Relaxed structures: F-43m ZnTe(110) on R-3m RbHoSe2(10-14)

3 cells of ZnTe(110) on 2 of RbHoSe2(10-14), with [1-10] along [1-210]; the film is strained by +1.4% and −2.9% in the plane and +0.2% along its normal. The learned potential PET-MAD placed the film on the substrate, for up to three pairs of terminations. DFT then relaxed up to 6 Å on each side of the interface, with the rest of the substrate held and the rest of the film rigid, and the same atoms of each slab alone.

The interface (12 Ho, 12 Rb, 24 Se, 27 Te and 27 Zn atoms), relaxed in r2SCAN+rVV10:
102
Lattice="4.1762 0 0 0 18.5086 0 0 0 50.4" pbc="T T F"
Se 0.002 2.468 7.109
Rb 2.094 8.978 7.098
Se 0.002 11.722 7.109
Rb 2.094 18.232 7.098
Ho 2.086 4.283 7.595
Se 0 6.285 7.558
Ho 2.086 13.538 7.595
Se 0 15.54 7.558
Rb 0.001 1.654 10.424
Se 2.087 4.351 10.355
Ho 4.174 6.362 10.441
Rb 0.001 10.908 10.424
Se 2.087 13.605 10.355
Ho 4.174 15.616 10.441
Se 2.087 8.289 10.65
Se 2.087 17.543 10.65
Se 0 6.275 13.352
Se 0 15.529 13.352
Rb 2.088 3.6 13.572
Ho 2.088 8.228 13.572
Rb 2.088 12.855 13.572
Ho 2.088 17.482 13.572
Se 0 0.926 13.792
Se 0 10.18 13.792
Se 2.088 8.159 16.439
Se 2.088 17.414 16.439
Ho 0 0.858 16.659
Rb 0 5.485 16.659
Ho 0 10.112 16.659
Rb 0 14.739 16.659
Se 2.088 2.811 16.879
Se 2.088 12.065 16.879
Se 0.001 0.802 19.538
Se 0.001 10.049 19.482
Ho 2.09 11.944 19.705
Ho 2.088 2.769 19.773
Rb 2.089 7.492 19.814
Rb 2.089 16.582 19.813
Se 0 4.73 19.975
Se 0.002 13.957 20.027
Se 2.092 11.664 22.449
Se 2.086 2.775 22.675
Rb 4.151 18.437 22.73
Ho 0 4.716 22.782
Ho 0.004 13.521 22.82
Se 2.09 6.742 23.055
Rb 0.003 9.366 23.645
Se 2.092 15.342 23.602
Zn 2.094 6.812 25.594
Zn 2.095 13.972 25.698
Te 0.007 12.349 25.776
Te 0.006 5.345 25.922
Te 0.024 18.176 26.018
Zn 2.112 0.978 26.597
Te 2.098 8.895 27.585
Zn 0.01 10.562 27.78
Te 2.102 15.161 28.066
Zn 0.014 16.669 28.156
Te 2.101 2.841 28.301
Zn 0.012 4.36 28.288
Zn 2.1 7.623 30.003
Te 0.013 11.953 30.087
Te 0.012 6.033 30.24
Zn 2.101 13.561 30.166
Zn 2.1 1.209 30.308
Te 0.012 18.211 30.254
Te 2.1 2.797 32.336
Zn 0.013 4.372 32.336
Te 2.1 8.967 32.336
Zn 0.013 10.541 32.336
Te 2.1 15.136 32.336
Zn 0.013 16.711 32.336
Zn 2.101 1.287 34.492
Te 0.012 5.882 34.492
Zn 2.101 7.457 34.492
Te 0.012 12.052 34.492
Zn 2.101 13.626 34.492
Te 0.012 18.221 34.492
Te 2.1 2.797 36.647
Zn 0.013 4.372 36.647
Te 2.1 8.967 36.647
Zn 0.013 10.541 36.647
Te 2.1 15.136 36.647
Zn 0.013 16.711 36.647
Zn 2.1 1.27 38.771
Te 0.01 5.857 38.824
Zn 2.1 7.44 38.771
Te 0.01 12.026 38.824
Zn 2.1 13.609 38.771
Te 0.01 18.196 38.824
Te 2.097 2.801 40.919
Te 2.097 8.97 40.919
Te 2.097 15.14 40.919
Zn 0.01 4.389 41.041
Zn 0.01 10.559 41.041
Zn 0.01 16.728 41.041
Zn 2.091 0.807 42.546
Zn 2.091 6.976 42.546
Zn 2.091 13.146 42.546
Te 0.004 5.716 43.305
Te 0.004 11.885 43.305
Te 0.004 18.055 43.305

The strained slab of F-43m ZnTe(110) alone (27 Te and 27 Zn atoms), relaxed in r2SCAN+rVV10:
54
Lattice="4.1762 0 0 0 18.5086 0 0 0 30.72" pbc="T T F"
Te 0.006 5.732 6.55
Te 0.007 18.07 6.55
Te 0.007 11.901 6.551
Zn 2.093 0.826 7.304
Zn 2.093 6.996 7.305
Zn 2.093 13.167 7.305
Zn 0.011 4.405 8.813
Zn 0.01 10.573 8.815
Zn 0.01 16.744 8.814
Te 2.098 2.817 8.933
Te 2.098 8.987 8.934
Te 2.098 15.156 8.934
Te 0.012 5.876 11.031
Te 0.011 12.045 11.031
Te 0.011 18.215 11.031
Zn 2.101 1.288 11.079
Zn 2.1 7.456 11.08
Zn 2.1 13.626 11.08
Te 2.099 2.812 13.202
Zn 0.012 4.387 13.202
Te 2.099 8.982 13.202
Zn 0.012 10.557 13.202
Te 2.099 15.151 13.202
Zn 0.012 16.726 13.202
Zn 2.1 1.302 15.357
Te 0.011 5.897 15.358
Zn 2.1 7.472 15.357
Te 0.011 12.067 15.358
Zn 2.1 13.641 15.357
Te 0.011 18.236 15.358
Te 2.099 2.812 17.513
Zn 0.012 4.387 17.513
Te 2.099 8.982 17.513
Zn 0.012 10.557 17.513
Te 2.099 15.151 17.513
Zn 0.012 16.726 17.513
Zn 2.099 1.285 19.637
Zn 2.099 7.455 19.637
Zn 2.099 13.624 19.637
Te 0.009 5.872 19.69
Te 0.009 12.041 19.69
Te 0.009 18.211 19.69
Te 2.096 2.816 21.785
Te 2.096 8.986 21.785
Te 2.096 15.155 21.785
Zn 0.009 4.404 21.907
Zn 0.009 10.574 21.907
Zn 0.009 16.743 21.907
Zn 2.09 0.822 23.412
Zn 2.09 6.992 23.412
Zn 2.09 13.161 23.412
Te 0.003 5.731 24.17
Te 0.003 11.9 24.17
Te 0.003 18.07 24.17
